Relaxed structures from a DFT study of one H2O molecule in silicon-rich hydrogenated amorphous silicon nitride (SiN:H) with 13% H (modelled as Si52N56H16)

They can include metastable forms, forms that only their symmetry keeps from distorting, and reference structures, such as a clean host or a free molecule. Many lattices were held, and may come from another functional. Learned potentials proposed many of the starting structures, and made any amorphous part.

A cell of the film (16 H, 56 N and 52 Si atoms), relaxed in r2SCAN+rVV10:
124
Lattice="11.2671 -0.0066 -0.0688 -0.0067 11.2445 -0.048 -0.0685 -0.0476 11.0235" pbc="T T T"
H 11.21 4.315 0.215
Si 9.152 6.745 0.155
H 5.38 8.694 0.261
H 9.606 1.242 0.546
Si 2.039 0.143 0.567
H 0.588 0.396 0.583
N 2.829 1.645 0.598
N 4.843 5.907 0.594
Si 2.321 7.41 0.617
Si 3.492 4.78 0.748
N 7.721 5.978 0.738
Si 0.167 8.427 0.801
Si 8.188 1.155 0.929
H 10.225 10.807 1.158
N 7.531 2.688 1.364
N 2.242 5.82 1.375
N 5.086 0.756 1.5
N 10.061 7.553 1.467
N 3.554 8.19 1.723
N 4.095 3.599 1.923
Si 3.812 1.88 2.008
Si 4.744 6.981 1.958
N 2.335 10.558 2.01
H 0.057 3.866 2.135
N 10.437 10.802 2.159
N 7.767 0.184 2.276
Si 7.279 5.972 2.402
N 6.302 7.407 2.414
Si 0.688 9.975 2.353
Si 6.107 0.272 2.757
Si 3.578 9.559 2.813
Si 7.319 2.959 3.094
N 6.545 4.535 3.055
Si 2.451 5.922 3.094
N 5.402 9.979 3.144
Si 9.015 10.685 3.084
Si 9.428 7.68 3.197
Si 4.849 4.447 3.293
N 4.164 6.016 3.287
N 8.35 9.079 3.34
N 8.625 6.164 3.362
Si 6.609 8.706 3.476
Si 0.418 3.856 3.56
H 0.682 9.269 3.618
N 3.328 1.494 3.715
N 6.144 1.754 3.742
N 2.01 4.428 3.79
H 1.152 11.201 3.937
N 1.648 7.09 4.044
N 8.794 3.155 4.102
N 0.247 2.287 4.233
Si 1.678 1.25 4.407
N 10.802 5.016 4.388
Si 9.09 4.891 4.456
N 9.384 0.324 4.57
N 10.374 7.7 4.673
Si 4.761 2.015 4.751
N 4.493 3.724 4.82
Si 2.333 8.529 4.827
Si 9.94 1.929 4.913
Si 0.28 6.478 4.949
H 5.678 7.265 5.014
N 6.33 8.049 5.009
Si 2.871 4.238 5.291
H 8.495 5.201 5.774
N 1.057 9.428 5.769
Si 9.004 10.53 5.855
Si 10.587 8.846 5.973
N 7.232 10.465 6.043
N 1.811 1.073 6.112
N 3.341 7.803 6.12
H 7.649 1.729 6.25
N 5.094 1.337 6.347
Si 6.406 8.977 6.431
Si 2.648 6.25 6.592
N 0.886 6.463 6.552
H 10.376 4.502 6.72
Si 6.71 0.736 6.817
N 10.229 1.934 6.785
Si 2.136 2.668 6.772
Si 1.654 10.734 6.756
H 8.018 7.394 6.965
Si 4.153 8.881 7.222
N 3.193 10.319 7.449
Si 10.187 0.271 7.544
Si 4.218 2.275 7.54
N 7.398 8.034 7.463
Si 10.693 3.408 7.633
N 10.325 8.193 7.658
H 7.46 3.435 7.912
N 1.165 3.412 8.017
N 0.471 10.858 8.03
H 5.067 3.365 8.071
Si 0.368 7.092 8.081
N 2.925 5.883 8.283
H 5.825 5.907 8.586
N 1.547 8.196 8.666
N 4.269 8.232 8.84
N 9.15 10.728 8.773
N 3.369 1.479 8.866
Si 7.833 0.603 9.037
Si 1.85 4.705 8.992
Si 3.446 11.029 8.994
Si 8.211 2.934 9.106
N 9.79 3.693 9.103
Si 7.143 7.746 9.104
Si 9.631 9.038 9.131
N 0.423 5.735 9.263
N 6.514 6.147 9.299
Si 2.899 7.343 9.321
Si 0.964 9.695 9.279
N 4.941 10.707 9.748
Si 5.412 9.034 9.867
N 8.624 7.899 9.961
Si 10.428 4.975 10.149
N 2.247 10.466 10.1
Si 3.512 2.422 10.285
N 2.862 4.02 10.284
N 10.941 9.225 10.257
N 5.246 2.307 10.46
N 7.229 0.385 10.666
Si 6.271 5.449 10.831
Si 5.553 0.651 10.877
Si 6.665 3.239 10.901

A cell of the film with one added H2O (18 H, 56 N, 1 O and 52 Si atoms), relaxed in r2SCAN+rVV10:
127
Lattice="11.2671 -0.0066 -0.0688 -0.0067 11.2445 -0.048 -0.0685 -0.0476 11.0235" pbc="T T T"
H 11.198 4.312 0.211
Si 9.145 6.744 0.158
H 5.346 8.698 0.271
H 9.601 1.255 0.547
Si 2.036 0.136 0.565
H 0.585 0.39 0.575
N 2.824 1.639 0.596
N 4.841 5.906 0.593
Si 2.318 7.409 0.614
Si 3.487 4.781 0.74
N 7.712 5.978 0.742
Si 0.164 8.423 0.799
Si 8.183 1.161 0.928
H 10.225 10.811 1.149
N 7.52 2.693 1.362
N 2.234 5.817 1.369
N 5.083 0.75 1.5
N 10.063 7.544 1.47
N 3.546 8.185 1.729
N 4.089 3.592 1.915
Si 3.807 1.872 2.003
Si 4.739 6.979 1.962
N 2.331 10.555 2.01
H 0.051 3.859 2.126
N 10.436 10.809 2.151
N 7.764 0.192 2.278
Si 7.27 5.97 2.403
N 6.295 7.403 2.426
Si 0.682 9.973 2.35
Si 6.104 0.266 2.758
Si 3.572 9.554 2.818
Si 7.311 2.956 3.091
N 6.536 4.533 3.065
Si 2.444 5.923 3.088
Si 9.015 10.686 3.077
Si 9.425 7.681 3.195
N 5.4 9.976 3.153
Si 4.836 4.442 3.275
N 4.154 6.006 3.281
N 8.351 9.081 3.323
N 8.616 6.164 3.366
Si 0.416 3.851 3.549
Si 6.607 8.702 3.488
H 0.668 9.274 3.619
N 3.322 1.495 3.713
N 6.136 1.752 3.741
N 2.006 4.423 3.78
H 1.147 11.198 3.936
N 1.643 7.09 4.039
N 8.788 3.157 4.101
N 0.244 2.286 4.229
Si 1.671 1.247 4.406
Si 9.098 4.888 4.439
N 10.805 5.015 4.378
N 9.386 0.324 4.565
Si 4.75 2 4.747
N 10.368 7.696 4.674
N 4.485 3.72 4.818
Si 2.33 8.526 4.83
Si 9.939 1.927 4.913
Si 0.28 6.479 4.948
N 6.367 8.067 5.027
H 5.907 7.161 5.126
Si 2.847 4.235 5.288
H 8.528 5.2 5.774
N 1.049 9.429 5.765
Si 9.001 10.534 5.852
H 5.474 4.794 5.965
Si 10.584 8.847 5.97
N 7.228 10.487 6.034
N 1.806 1.07 6.11
N 3.331 7.808 6.119
N 5.087 1.339 6.344
H 7.638 1.754 6.253
Si 6.417 8.994 6.442
H 6.789 5.449 6.469
O 5.824 5.548 6.492
N 0.888 6.459 6.548
Si 2.66 6.251 6.593
H 10.374 4.502 6.716
Si 6.708 0.749 6.816
N 10.225 1.935 6.782
Si 2.128 2.663 6.773
Si 1.653 10.729 6.756
H 8.137 7.541 7.021
Si 4.158 8.874 7.218
N 3.194 10.315 7.444
Si 10.186 0.271 7.543
Si 4.209 2.267 7.544
N 7.43 8.101 7.499
Si 10.687 3.408 7.631
N 10.32 8.19 7.656
H 7.449 3.439 7.914
N 1.157 3.41 8.016
N 0.47 10.857 8.029
H 5.06 3.351 8.079
Si 0.367 7.088 8.078
N 2.913 5.882 8.285
H 5.936 5.861 8.505
N 1.542 8.194 8.665
N 4.262 8.235 8.84
N 9.152 10.737 8.775
N 3.359 1.471 8.865
Si 7.832 0.606 9.036
Si 1.842 4.706 8.991
Si 3.444 11.021 8.992
Si 8.204 2.936 9.107
N 9.781 3.696 9.098
Si 7.139 7.753 9.123
Si 9.625 9.041 9.133
N 0.413 5.733 9.261
N 6.528 6.15 9.293
Si 2.897 7.34 9.317
Si 0.961 9.691 9.278
N 4.94 10.706 9.747
Si 5.399 9.029 9.877
N 8.623 7.909 9.977
Si 10.418 4.977 10.147
N 2.246 10.458 10.1
Si 3.504 2.418 10.283
N 2.854 4.016 10.281
N 10.938 9.226 10.256
N 5.238 2.305 10.461
N 7.226 0.388 10.665
Si 6.266 5.455 10.817
Si 5.55 0.649 10.876
Si 6.655 3.243 10.897

A cell of the film with one added H2O (18 H, 56 N, 1 O and 52 Si atoms), relaxed in r2SCAN+rVV10:
127
Lattice="11.2671 -0.0066 -0.0688 -0.0067 11.2445 -0.048 -0.0685 -0.0476 11.0235" pbc="T T T"
H 11.212 4.26 0.171
Si 9.156 6.744 0.171
H 5.399 8.692 0.255
Si 2.052 0.113 0.582
H 0.601 0.35 0.632
H 9.602 1.228 0.575
N 2.821 1.632 0.598
N 4.846 5.899 0.59
Si 2.327 7.413 0.614
Si 3.491 4.777 0.744
N 7.726 5.964 0.741
Si 0.17 8.437 0.799
Si 8.183 1.144 0.942
H 10.205 10.802 1.197
N 7.522 2.683 1.352
N 2.242 5.819 1.366
N 5.084 0.755 1.506
N 10.066 7.561 1.474
N 3.565 8.185 1.715
N 4.094 3.594 1.916
Si 3.807 1.876 2.01
Si 4.752 6.978 1.953
N 2.355 10.544 2.023
H 0.045 3.922 2.127
N 10.434 10.799 2.194
N 7.772 0.192 2.303
Si 7.284 5.974 2.405
N 6.309 7.408 2.412
Si 0.692 9.98 2.359
Si 6.107 0.272 2.766
Si 3.591 9.544 2.82
N 6.545 4.537 3.049
Si 7.32 2.962 3.085
Si 2.452 5.923 3.085
N 5.406 9.976 3.145
Si 9.016 10.697 3.134
Si 9.432 7.695 3.212
Si 4.85 4.445 3.288
N 4.165 6.014 3.279
N 8.632 6.174 3.362
N 8.351 9.086 3.354
Si 0.419 3.869 3.547
Si 6.617 8.707 3.479
H 0.695 9.245 3.605
N 3.325 1.494 3.714
N 6.141 1.76 3.743
N 2.013 4.429 3.778
H 1.149 11.193 3.929
N 1.648 7.086 4.037
N 8.799 3.167 4.07
N 0.256 2.288 4.182
Si 1.67 1.249 4.391
Si 9.089 4.894 4.445
N 10.805 5.016 4.404
N 9.395 0.349 4.61
Si 4.756 2.016 4.749
N 10.371 7.719 4.693
N 4.492 3.725 4.816
Si 2.355 8.512 4.817
Si 9.953 1.963 4.902
Si 0.28 6.49 4.954
H 5.662 7.293 5.026
N 6.339 8.055 5.011
Si 2.87 4.241 5.28
N 1.088 9.406 5.741
H 8.477 5.187 5.759
Si 10.605 8.876 5.998
Si 9.059 10.635 5.971
N 1.793 1.065 6.101
N 3.369 7.791 6.112
N 7.263 10.478 6.065
N 5.077 1.336 6.347
H 7.63 1.748 6.272
Si 6.439 8.984 6.433
N 0.908 6.459 6.549
Si 2.666 6.246 6.587
N 10.239 2.069 6.706
Si 2.109 2.67 6.745
Si 1.665 10.706 6.73
Si 6.697 0.737 6.819
H 10.34 4.723 6.791
H 8.022 7.367 6.954
Si 4.177 8.877 7.214
N 3.208 10.312 7.438
Si 4.185 2.266 7.534
N 7.408 8.009 7.456
Si 10.669 3.528 7.551
Si 10.231 0.403 7.724
N 10.333 8.167 7.658
H 7.441 3.435 7.867
N 1.142 3.442 7.992
N 0.482 10.764 7.977
H 5.027 3.357 8.075
Si 0.379 7.084 8.074
N 2.944 5.873 8.281
H 5.803 5.905 8.597
N 1.567 8.175 8.659
N 4.282 8.229 8.835
N 9.086 10.637 8.775
N 3.332 1.47 8.866
Si 7.809 0.542 9.034
Si 1.858 4.71 8.986
Si 3.441 11.016 8.988
Si 8.163 2.929 9.069
N 9.766 3.704 9.088
Si 7.151 7.727 9.097
Si 9.627 9.009 9.127
O 10.849 1.361 9.316
H 0.545 1.484 9.267
N 0.427 5.731 9.261
N 6.509 6.134 9.297
Si 2.918 7.334 9.319
Si 0.97 9.665 9.261
H 10.458 2.287 9.51
N 4.936 10.703 9.75
Si 5.426 9.031 9.861
N 8.63 7.86 9.959
N 2.235 10.463 10.094
Si 10.43 4.993 10.153
N 10.948 9.203 10.243
Si 3.506 2.412 10.287
N 2.852 4.008 10.282
N 5.233 2.296 10.454
N 7.221 0.386 10.677
Si 6.275 5.442 10.831
Si 5.545 0.644 10.884
Si 6.651 3.228 10.895

A cell of the film (16 H, 56 N and 52 Si atoms), relaxed in r2SCAN+rVV10:
124
Lattice="10.9977 -0.0205 -0.093 -0.0211 11.4647 -0.0557 -0.0921 -0.0551 11.6884" pbc="T T T"
N 9.824 7.194 -0.095
N 7.198 10.765 -0.036
Si 2.011 4.709 0.113
N 1.163 1.131 0.275
Si 5.148 3.738 0.319
N 2.97 8.426 0.264
Si 8.827 11.139 0.362
Si 5.827 11.384 0.819
N 8.829 1.363 0.915
Si 7.415 5.649 0.9
Si 7.762 2.761 0.986
Si 8.787 8.193 0.962
Si 4.548 8.562 0.956
H 4.415 2.712 1.099
N 8.641 4.29 1.063
Si 1.525 8.3 1.23
N 0.935 9.947 1.207
N 5.746 5.123 1.291
N 3.015 4.784 1.64
N 9.268 9.806 1.573
N 4.874 10.149 1.62
Si 1.07 1.548 1.949
N 7.983 6.964 1.987
N 0.744 3.298 2.093
Si 10.13 4.114 2.138
Si 4.429 5.754 2.201
N 4.307 7.499 2.335
Si 10.746 10.251 2.341
N 10.843 0.506 2.541
N 6.867 2.611 2.529
Si 9.39 1.331 2.564
Si 6.598 0.932 2.868
Si 2.176 3.918 2.93
N 10.257 5.673 2.861
N 1.583 7.738 2.854
Si 4.246 10.906 3.073
N 9.477 2.93 3.188
N 8.204 0.466 3.397
Si 8.663 6.238 3.42
Si 2.693 1.118 3.58
Si 3.153 8.081 3.575
Si 0.67 6.448 3.69
H -0.043 9.608 3.728
Si 7.895 3.281 3.784
N 7.532 4.951 3.907
N 4.581 5.408 3.877
N 3.043 2.787 4.036
N 1.77 5.173 3.973
N 3.525 9.664 4.026
N 5.495 0.321 4.084
H 6.687 8.267 4.498
Si 6.011 5.108 4.784
Si 3.157 5.653 4.829
N 8.955 7.152 4.885
N 2.266 0.322 5.123
Si 8.431 0.755 5.061
N 2.959 7.296 5.111
N 7.898 2.404 5.284
H 9.842 0.602 5.434
N 5.515 3.602 5.509
Si 3.801 3.196 5.612
Si 10.524 6.568 5.587
Si 7.408 7.573 5.594
Si 3.065 10.327 5.566
N 7.418 11.01 5.701
Si 5.824 0.07 5.799
H 9.488 9.596 5.752
H 10.2 5.165 5.987
H -0.061 10.639 6.033
N 6.438 6.225 6.059
H 0.658 2.15 6.174
N 3.234 4.726 6.203
Si 6.721 2.843 6.446
Si 1.8 1.275 6.513
N 4.531 10.61 6.453
Si 2.212 7.662 6.617
N 2.066 9.361 6.617
Si 8.412 10.033 6.631
N 6.062 1.381 6.933
N 3.239 2.161 6.907
N 0.566 7.16 6.985
N 7.602 8.559 6.984
Si 0.64 10.215 7.229
N 7.079 3.988 7.706
Si 3.91 5.314 7.663
Si 6.234 5.539 7.667
N 1.416 0.201 7.835
N 3.244 6.924 7.801
N 8.86 11.028 7.987
H 8.217 0.318 8.208
H 7.974 3.952 8.192
Si 4.571 10.496 8.23
N 10.668 9.292 8.313
Si 6.895 8.325 8.502
Si 5.607 1.124 8.578
Si 3.654 2.449 8.605
Si 0.004 7.617 8.583
H 9.772 6.802 8.724
N 5.227 8.907 8.671
N 3.483 4.133 8.871
N 6.804 6.651 8.939
Si 3.982 7.75 9.12
Si 2.477 11.407 9.12
Si 9.393 10.048 9.287
H 6.797 1.266 9.46
N 2.668 1.6 9.75
N 7.949 9.058 9.658
H 0.226 2.608 9.982
N 0.997 7.501 10.009
N 4.485 6.354 10.133
Si 2.303 8.665 10.341
N 1.757 10.336 10.269
Si 3.721 4.836 10.431
H 6.735 2.841 10.479
Si 6.128 6.589 10.634
H 9.201 7.011 10.727
Si 1.453 2.347 10.803
N 9.938 10.777 10.78
Si 7.204 9.053 11.241
N 6.5 2.885 11.464
Si 0.418 6.755 11.523
N 5.743 8.167 11.47
Si 0.642 10.894 11.462
H 4.887 0.567 11.582

A cell of the film with one added H2O (18 H, 56 N, 1 O and 52 Si atoms), relaxed in r2SCAN+rVV10:
127
Lattice="10.9977 -0.0205 -0.093 -0.0211 11.4647 -0.0557 -0.0921 -0.0551 11.6884" pbc="T T T"
N 9.816 7.174 -0.097
N 7.196 10.761 -0.035
Si 2.012 4.71 0.111
N 1.169 1.126 0.276
Si 5.15 3.738 0.311
N 2.965 8.419 0.26
Si 8.826 11.135 0.358
Si 5.824 11.379 0.818
N 8.827 1.361 0.91
Si 7.397 5.658 0.905
Si 7.752 2.751 0.985
N 8.648 4.284 1.032
Si 8.785 8.187 0.954
Si 4.542 8.558 0.953
H 4.422 2.708 1.091
Si 1.52 8.293 1.225
N 0.933 9.942 1.204
N 5.74 5.121 1.294
N 3.012 4.779 1.638
N 9.268 9.799 1.567
N 4.869 10.146 1.618
Si 1.07 1.542 1.951
N 7.979 6.963 1.986
N 0.743 3.293 2.092
Si 10.136 4.11 2.143
Si 4.422 5.752 2.203
N 4.301 7.496 2.333
Si 10.744 10.246 2.337
N 10.84 0.502 2.536
N 6.864 2.609 2.525
Si 9.387 1.328 2.559
N 1.578 7.734 2.85
Si 6.596 0.928 2.867
Si 2.177 3.914 2.93
N 10.253 5.67 2.859
Si 4.244 10.902 3.073
N 9.469 2.929 3.181
N 8.201 0.465 3.394
Si 8.66 6.237 3.421
Si 2.694 1.116 3.582
Si 3.146 8.079 3.573
Si 0.667 6.445 3.691
H -0.045 9.607 3.726
Si 7.89 3.278 3.786
N 7.529 4.949 3.897
N 4.577 5.407 3.877
N 3.044 2.785 4.035
N 1.767 5.17 3.971
N 3.521 9.662 4.025
N 5.494 0.319 4.083
H 6.685 8.261 4.496
Si 6.009 5.106 4.783
Si 3.153 5.651 4.83
N 8.953 7.149 4.883
N 2.268 0.322 5.125
Si 8.43 0.755 5.059
N 2.951 7.294 5.109
N 7.897 2.402 5.283
H 9.843 0.601 5.426
N 5.521 3.598 5.505
Si 3.807 3.195 5.612
Si 10.52 6.563 5.587
Si 7.406 7.569 5.594
Si 3.066 10.325 5.567
N 7.419 11.006 5.694
Si 5.826 0.07 5.798
H 9.492 9.594 5.754
H 10.2 5.159 5.981
H -0.06 10.649 6.036
N 6.439 6.219 6.057
H 0.664 2.153 6.178
N 3.233 4.722 6.202
Si 1.806 1.277 6.515
Si 6.727 2.848 6.458
N 4.533 10.61 6.451
Si 2.205 7.662 6.617
N 2.064 9.362 6.617
Si 8.412 10.032 6.628
N 6.071 1.378 6.933
N 3.248 2.158 6.906
N 0.559 7.162 6.982
N 7.6 8.558 6.981
Si 0.641 10.219 7.23
N 7.068 3.987 7.716
Si 3.911 5.315 7.66
Si 6.234 5.533 7.668
N 1.421 0.204 7.839
N 3.238 6.923 7.798
N 8.857 11.031 7.982
H 8.214 0.321 8.202
Si 4.576 10.498 8.228
H 7.885 3.932 8.336
N 10.669 9.299 8.312
Si 6.892 8.325 8.5
Si 5.62 1.123 8.58
Si 3.671 2.446 8.602
Si -0.012 7.618 8.579
H 9.748 6.824 8.714
N 5.224 8.907 8.668
N 3.483 4.129 8.868
N 6.793 6.655 8.938
Si 3.979 7.749 9.114
Si 2.486 11.4 9.118
Si 9.391 10.05 9.281
H 6.805 1.265 9.465
H 9.979 3.643 9.725
N 7.945 9.063 9.654
N 2.691 1.59 9.753
O 9.209 4.226 9.832
H 0.272 2.558 9.957
N 0.988 7.498 10.004
N 4.478 6.354 10.133
Si 2.298 8.658 10.336
N 1.759 10.332 10.266
Si 3.721 4.834 10.427
H 6.793 2.943 10.484
Si 6.124 6.59 10.626
H 9.191 6.957 10.731
Si 1.49 2.333 10.811
H 9.067 4.274 10.802
N 9.938 10.778 10.777
Si 7.201 9.051 11.236
N 6.499 2.884 11.454
Si 0.409 6.75 11.513
N 5.74 8.165 11.469
Si 0.642 10.888 11.458
H 4.886 0.565 11.582

A cell of the film with one added H2O (18 H, 56 N, 1 O and 52 Si atoms), relaxed in r2SCAN+rVV10:
127
Lattice="10.9977 -0.0205 -0.093 -0.0211 11.4647 -0.0557 -0.0921 -0.0551 11.6884" pbc="T T T"
N 9.826 7.192 -0.097
N 7.198 10.764 -0.038
Si 2.015 4.707 0.115
N 1.17 1.126 0.282
Si 5.154 3.738 0.311
N 2.968 8.428 0.262
Si 8.827 11.138 0.36
Si 5.828 11.382 0.818
N 8.83 1.361 0.916
Si 7.415 5.649 0.899
Si 7.763 2.759 0.979
Si 8.788 8.191 0.959
Si 4.546 8.561 0.954
H 4.42 2.711 1.091
N 8.64 4.288 1.063
Si 1.524 8.298 1.228
N 0.933 9.944 1.207
N 5.746 5.121 1.29
N 3.015 4.78 1.642
N 9.267 9.806 1.57
N 4.874 10.147 1.618
Si 1.069 1.545 1.954
N 7.984 6.964 1.985
N 0.742 3.294 2.096
Si 10.128 4.112 2.137
Si 4.429 5.751 2.2
N 4.305 7.497 2.332
Si 10.744 10.249 2.341
N 10.841 0.504 2.545
N 6.864 2.608 2.519
Si 9.389 1.33 2.566
Si 6.599 0.929 2.866
Si 2.175 3.916 2.931
N 10.255 5.67 2.861
N 1.581 7.735 2.852
Si 4.247 10.904 3.071
N 9.473 2.93 3.19
N 8.203 0.466 3.402
Si 8.661 6.236 3.418
Si 2.695 1.117 3.579
Si 3.151 8.078 3.572
Si 0.669 6.445 3.687
H -0.046 9.603 3.727
Si 7.886 3.283 3.776
N 7.527 4.952 3.902
N 4.578 5.409 3.877
N 3.041 2.785 4.038
N 1.767 5.171 3.973
N 3.522 9.662 4.022
N 5.495 0.317 4.082
H 6.692 8.267 4.496
Si 6.008 5.108 4.784
Si 3.155 5.653 4.829
N 8.955 7.145 4.887
N 2.267 0.317 5.122
Si 8.424 0.764 5.066
N 2.955 7.296 5.109
N 7.891 2.414 5.277
H 9.837 0.615 5.442
N 5.514 3.601 5.504
Si 3.803 3.197 5.612
Si 10.524 6.566 5.582
Si 7.407 7.57 5.595
Si 3.066 10.321 5.563
H 9.479 9.59 5.739
N 7.417 11.017 5.707
Si 5.82 0.072 5.798
H 10.206 5.158 5.978
H -0.068 10.632 6.03
N 6.435 6.224 6.058
H 0.674 2.15 6.15
N 3.23 4.725 6.203
N 4.53 10.606 6.449
Si 1.81 1.27 6.508
Si 6.719 2.847 6.456
Si 2.208 7.662 6.617
N 2.063 9.363 6.619
Si 8.411 10.031 6.627
N 6.05 1.383 6.927
N 3.238 2.161 6.908
H 9.788 2.842 7.022
N 0.563 7.156 6.981
N 7.6 8.559 6.983
Si 0.632 10.209 7.228
N 7.052 3.993 7.714
Si 3.907 5.317 7.662
Si 6.228 5.541 7.668
N 1.39 0.211 7.837
N 3.238 6.926 7.801
O 9.491 2.518 7.887
N 8.874 11.016 7.983
H 10.13 1.829 8.13
H 8.283 0.353 8.179
H 7.922 3.881 8.236
Si 4.568 10.5 8.227
N 10.67 9.281 8.314
Si 6.891 8.327 8.501
Si 5.611 1.125 8.576
Si 3.658 2.45 8.607
Si 0.004 7.606 8.584
H 9.772 6.792 8.725
N 5.223 8.911 8.669
N 3.48 4.133 8.87
N 6.797 6.655 8.939
Si 3.98 7.751 9.118
Si 2.471 11.408 9.118
Si 9.394 10.037 9.287
H 6.801 1.264 9.454
N 2.666 1.599 9.749
N 7.947 9.057 9.657
H 0.23 2.61 10.011
N 1 7.494 10.008
N 4.481 6.357 10.133
Si 2.301 8.664 10.34
N 1.755 10.335 10.266
Si 3.721 4.837 10.429
H 6.755 2.868 10.472
Si 6.126 6.59 10.632
H 9.197 6.991 10.732
Si 1.462 2.346 10.815
N 9.94 10.778 10.777
Si 7.203 9.052 11.24
N 6.505 2.886 11.454
Si 0.419 6.75 11.521
N 5.741 8.166 11.469
Si 0.643 10.892 11.464
H 4.888 0.568 11.584

A cell of the film with one added H2O (18 H, 56 N, 1 O and 52 Si atoms), relaxed in r2SCAN+rVV10:
127
Lattice="10.9977 -0.0205 -0.093 -0.0211 11.4647 -0.0557 -0.0921 -0.0551 11.6884" pbc="T T T"
N 9.823 7.193 -0.102
N 7.201 10.766 -0.04
Si 2.037 4.715 0.119
N 1.167 1.136 0.273
Si 5.17 3.737 0.298
N 2.97 8.427 0.258
Si 8.83 11.143 0.358
Si 5.83 11.387 0.813
N 8.839 1.362 0.918
Si 7.422 5.648 0.895
Si 7.77 2.757 0.979
Si 8.788 8.193 0.959
Si 4.548 8.563 0.951
H 4.425 2.718 1.078
N 8.651 4.287 1.057
Si 1.526 8.301 1.224
N 0.937 9.949 1.202
N 5.753 5.121 1.284
N 3.023 4.787 1.643
N 9.271 9.807 1.566
N 4.873 10.152 1.611
Si 1.07 1.55 1.951
N 7.987 6.963 1.983
N 0.746 3.3 2.092
Si 10.132 4.113 2.141
Si 4.438 5.754 2.198
N 4.308 7.5 2.329
Si 10.748 10.251 2.337
N 10.847 0.505 2.542
N 6.874 2.608 2.522
Si 9.393 1.329 2.568
N 1.582 7.738 2.847
Si 6.602 0.93 2.864
Si 2.178 3.922 2.929
N 10.258 5.672 2.861
Si 4.247 10.908 3.064
N 9.479 2.929 3.192
N 8.206 0.461 3.398
Si 8.663 6.237 3.418
Si 2.695 1.122 3.575
Si 3.152 8.082 3.567
Si 0.67 6.45 3.688
H -0.042 9.607 3.724
Si 7.895 3.278 3.784
N 7.534 4.949 3.902
N 4.585 5.416 3.874
N 3.041 2.79 4.032
N 1.772 5.178 3.97
N 3.517 9.668 4.013
N 5.496 0.318 4.077
H 6.68 8.258 4.5
Si 6.013 5.104 4.781
Si 3.16 5.659 4.825
N 8.954 7.153 4.882
N 2.264 0.326 5.118
Si 8.424 0.753 5.063
N 2.958 7.302 5.106
N 7.888 2.399 5.281
H 9.835 0.602 5.441
N 5.513 3.595 5.492
Si 3.801 3.201 5.605
Si 10.521 6.569 5.583
Si 7.406 7.565 5.593
Si 3.061 10.328 5.554
N 7.414 10.998 5.694
Si 5.821 0.064 5.791
H 9.5 9.606 5.772
H 10.205 5.166 5.982
H -0.062 10.665 6.035
N 6.442 6.215 6.059
H 0.651 2.151 6.17
N 3.235 4.73 6.198
Si 6.71 2.841 6.447
N 4.527 10.602 6.44
Si 1.798 1.281 6.507
Si 2.206 7.667 6.612
N 2.059 9.367 6.607
Si 8.406 10.029 6.632
N 6.061 1.37 6.927
N 3.235 2.167 6.899
N 0.559 7.171 6.981
N 7.603 8.553 6.983
Si 0.643 10.225 7.223
N 7.048 3.979 7.703
Si 3.912 5.321 7.657
Si 6.235 5.53 7.668
N 1.412 0.212 7.837
N 3.236 6.929 7.797
N 8.815 11.04 8.004
Si 4.565 10.492 8.217
H 8.041 0.185 8.265
H 7.838 3.79 8.327
N 10.662 9.311 8.305
Si 6.893 8.319 8.5
Si 5.592 1.119 8.57
Si 3.661 2.452 8.594
Si -0.004 7.631 8.576
H 9.761 6.822 8.719
N 5.227 8.905 8.664
H 9.279 1.714 8.8
N 3.481 4.134 8.865
N 6.805 6.648 8.939
Si 3.981 7.751 9.114
Si 2.483 11.404 9.115
O 8.933 2.453 9.331
Si 9.385 10.044 9.288
H 6.752 1.229 9.481
N 7.947 9.054 9.657
N 2.691 1.593 9.75
H 9.71 2.739 9.84
H 0.339 2.684 9.983
N 0.991 7.511 10.002
N 4.486 6.359 10.127
Si 2.304 8.667 10.336
N 1.76 10.339 10.265
Si 3.734 4.837 10.422
H 6.816 2.859 10.479
Si 6.131 6.589 10.63
H 9.198 7.008 10.722
Si 1.527 2.353 10.834
N 9.941 10.781 10.775
Si 7.203 9.053 11.241
N 6.517 2.881 11.45
Si 0.416 6.76 11.514
N 5.743 8.167 11.467
Si 0.645 10.896 11.458
H 4.891 0.572 11.578
